Relaxed structures: Ir2Ni

The outermost plane of Ir on both faces of a (001) film of Ir2Ni was replaced by Cu, Rh or Pd. The film has 9 atoms in its cell. They relaxed, at the in-plane lattice that an earlier step gave it.

A (001) film of Ir2Ni, about 12 Å thick ({110} on the underlying cubic axes), relaxed in PBEsol (our DFT code):
9
Lattice="3.6787 0 0 0 2.69 0 0 0 23.409" pbc="T T F"
Ir 0 0 6.603
Ni 1.839 1.345 7.757
Ir 0 0 9.08
Ir 1.839 1.345 10.416
Ni 0 0 11.704
Ir 1.839 1.345 12.993
Ir 0 0 14.329
Ni 1.839 1.345 15.652
Ir 0 0 16.806

A (001) film of Ir2Ni, about 12 Å thick ({110} on the underlying cubic axes), relaxed in r2SCAN (our DFT code):
9
Lattice="3.6787 0 0 0 2.69 0 0 0 23.409" pbc="T T F"
Ir 0 0 6.572
Ni 1.839 1.345 7.732
Ir 0 0 9.054
Ir 1.839 1.345 10.413
Ni 0 0 11.704
Ir 1.839 1.345 12.996
Ir 0 0 14.355
Ni 1.839 1.345 15.677
Ir 0 0 16.837

A (001) film of Ir2Ni, about 12 Å thick ({110} on the underlying cubic axes), relaxed in rev-vdW-DF2 (CP2K):
9
Lattice="3.6787 0 0 0 2.69 0 0 0 23.409" pbc="T T F"
Ir 0 0 6.534
Ni 1.839 1.345 7.717
Ir 0 0 9.05
Ir 1.839 1.345 10.403
Ni 0 0 11.704
Ir 1.839 1.345 13.006
Ir 0 0 14.359
Ni 1.839 1.345 15.692
Ir 0 0 16.875

A (001) film of Ir2Ni, about 12 Å thick ({110} on the underlying cubic axes), with Cu for the outermost Ir, relaxed in PBEsol (our DFT code):
9
Lattice="3.6787 0 0 0 2.69 0 0 0 23.2027" pbc="T T F"
Cu 0 0 6.562
Ni 1.839 1.345 7.706
Ir 0 0 9.016
Ir 1.839 1.345 10.303
Ni 0 0 11.601
Ir 1.839 1.345 12.9
Ir 0 0 14.186
Ni 1.839 1.345 15.497
Cu 0 0 16.641

A (001) film of Ir2Ni, about 12 Å thick ({110} on the underlying cubic axes), with Cu for the outermost Ir, relaxed in r2SCAN (our DFT code):
9
Lattice="3.6787 0 0 0 2.69 0 0 0 23.2027" pbc="T T F"
Cu 0 0 6.533
Ni 1.839 1.345 7.686
Ir 0 0 8.998
Ir 1.839 1.345 10.298
Ni 0 0 11.601
Ir 1.839 1.345 12.905
Ir 0 0 14.205
Ni 1.839 1.345 15.516
Cu 0 0 16.67

A (001) film of Ir2Ni, about 12 Å thick ({110} on the underlying cubic axes), with Cu for the outermost Ir, relaxed in rev-vdW-DF2 (CP2K):
9
Lattice="3.6787 0 0 0 2.69 0 0 0 23.2027" pbc="T T F"
Cu 0 0 6.455
Ni 1.839 1.345 7.658
Ir 0 0 8.973
Ir 1.839 1.345 10.293
Ni 0 0 11.601
Ir 1.839 1.345 12.91
Ir 0 0 14.23
Ni 1.839 1.345 15.544
Cu 0 0 16.748

A (001) film of Ir2Ni, about 12 Å thick ({110} on the underlying cubic axes), with Rh for the outermost Ir, relaxed in PBEsol (our DFT code):
9
Lattice="3.6787 0 0 0 2.69 0 0 0 23.2027" pbc="T T F"
Rh 0 0 6.499
Ni 1.839 1.345 7.705
Ir 0 0 8.972
Ir 1.839 1.345 10.315
Ni 0 0 11.601
Ir 1.839 1.345 12.888
Ir 0 0 14.231
Ni 1.839 1.345 15.497
Rh 0 0 16.703

A (001) film of Ir2Ni, about 12 Å thick ({110} on the underlying cubic axes), with Rh for the outermost Ir, relaxed in r2SCAN (our DFT code):
9
Lattice="3.6787 0 0 0 2.69 0 0 0 23.2027" pbc="T T F"
Rh 0 0 6.467
Ni 1.839 1.345 7.682
Ir 0 0 8.948
Ir 1.839 1.345 10.311
Ni 0 0 11.601
Ir 1.839 1.345 12.892
Ir 0 0 14.254
Ni 1.839 1.345 15.521
Rh 0 0 16.736

A (001) film of Ir2Ni, about 12 Å thick ({110} on the underlying cubic axes), with Rh for the outermost Ir, relaxed in rev-vdW-DF2 (CP2K):
9
Lattice="3.6787 0 0 0 2.69 0 0 0 23.2027" pbc="T T F"
Rh 0 0 6.416
Ni 1.839 1.345 7.661
Ir 0 0 8.94
Ir 1.839 1.345 10.302
Ni 0 0 11.601
Ir 1.839 1.345 12.9
Ir 0 0 14.262
Ni 1.839 1.345 15.542
Rh 0 0 16.786

A (001) film of Ir2Ni, about 12 Å thick ({110} on the underlying cubic axes), with Pd for the outermost Ir, relaxed in PBEsol (our DFT code):
9
Lattice="3.6787 0 0 0 2.69 0 0 0 23.2027" pbc="T T F"
Pd 0 0 6.429
Ni 1.839 1.345 7.736
Ir 0 0 9
Ir 1.839 1.345 10.312
Ni 0 0 11.601
Ir 1.839 1.345 12.891
Ir 0 0 14.203
Ni 1.839 1.345 15.466
Pd 0 0 16.774

A (001) film of Ir2Ni, about 12 Å thick ({110} on the underlying cubic axes), with Pd for the outermost Ir, relaxed in r2SCAN (our DFT code):
9
Lattice="3.6787 0 0 0 2.69 0 0 0 23.2027" pbc="T T F"
Pd 0 0 6.388
Ni 1.839 1.345 7.721
Ir 0 0 8.98
Ir 1.839 1.345 10.309
Ni 0 0 11.601
Ir 1.839 1.345 12.894
Ir 0 0 14.222
Ni 1.839 1.345 15.481
Pd 0 0 16.814

A (001) film of Ir2Ni, about 12 Å thick ({110} on the underlying cubic axes), with Pd for the outermost Ir, relaxed in rev-vdW-DF2 (CP2K):
9
Lattice="3.6787 0 0 0 2.69 0 0 0 23.2027" pbc="T T F"
Pd 0 0 6.338
Ni 1.839 1.345 7.691
Ir 0 0 8.963
Ir 1.839 1.345 10.302
Ni 0 0 11.601
Ir 1.839 1.345 12.901
Ir 0 0 14.24
Ni 1.839 1.345 15.512
Pd 0 0 16.864
